Relaxed point defects in LaYO3 (Pnma)

Each is one defect in a periodic cell, named by the atoms that it adds and removes. Nearby atoms may have rearranged, and its site needn't be the most stable one. Unless it was free, the lattice is the bulk crystal's, which may come from another functional.

One La vacancy (La15O48Y16, net moment 1 μB), relaxed in r2SCAN:
79
Lattice="0 0 11.7689 -6.0893 8.5259 5.8845 0 -17.0518 -11.7689" pbc="T T T"
O -1.821 -12.226 -7.104
O -0.556 -14.937 -5.916
La -3.341 -10.609 -5.935
O -4.032 -8.118 -4.952
O -1.147 -8.007 -4.031
O -0.972 -13.026 -3.845
O -2.711 -10.619 -3.67
Y -3.015 -12.735 -2.999
La -0.348 -10.68 -2.901
Y -3.149 -8.486 -2.919
Y -3.149 -4.334 -2.919
La -0.033 -6.41 -2.769
O -2.882 -6.41 -2.129
O -4.831 -9.298 -1.715
O -4.83 -3.523 -1.714
O -1.814 -9.171 -1.164
O -1.813 -3.646 -1.166
O -1.912 -12.375 -1.014
O -0.364 -14.936 -0.876
O -0.248 -6.41 -0.463
La -3.322 -10.716 -0.079
La -3.322 -2.102 -0.08
Y -6.085 -4.277 -0.019
Y -0.012 -8.668 0.061
Y -0.013 -4.152 0.06
Y -6.045 0.008 0.06
La -2.661 -6.412 0.172
O -5.712 -2.106 0.744
O -4.041 0.473 0.995
O -4.167 -7.989 1.105
O -4.168 -4.836 1.106
O -1.261 -14.265 1.853
O -1.148 -8.02 1.882
O -1.149 -4.8 1.881
O -1.259 1.448 1.855
O -2.647 -10.742 2.201
O -2.647 -2.079 2.201
La -5.818 -6.41 2.653
Y -3.069 -4.251 2.949
Y -3.068 -8.57 2.95
Y -3.173 0.008 2.985
Y -3.173 4.223 2.984
La -0.304 -10.565 3.154
La -0.305 -2.256 3.154
O -3.398 -6.41 3.662
O -3.61 2.115 3.694
O -4.868 -9.197 4.147
O -4.869 -3.624 4.146
O -4.928 -0.594 4.071
O -4.929 4.824 4.069
O -1.799 -9.131 4.736
O -1.801 -3.693 4.736
O -1.821 -0.597 4.664
O -0.274 -6.411 5.151
Y -6.002 -8.446 5.824
Y -6.004 -4.374 5.824
La -3.341 -2.213 5.833
La -2.703 -6.409 5.945
La -2.908 2.117 5.899
O -5.803 -2.261 6.72
O -5.803 6.493 6.721
O -4.032 -4.701 6.817
O -4.113 0.36 6.893
O -4.113 3.875 6.892
O -1.149 -4.816 7.737
O -0.971 0.204 7.924
O -2.711 -2.201 8.098
Y -3.015 -0.085 8.769
La -5.811 2.117 8.765
La -0.348 -2.14 8.867
O -3.347 2.116 9.238
O -4.916 -0.431 9.924
O -4.918 4.659 9.922
O -1.913 -0.442 10.756
La -2.874 2.115 11.517
Y -6.086 8.508 11.75
Y -6.045 4.222 11.829
O -5.712 6.337 12.512
O -4.042 3.756 12.764
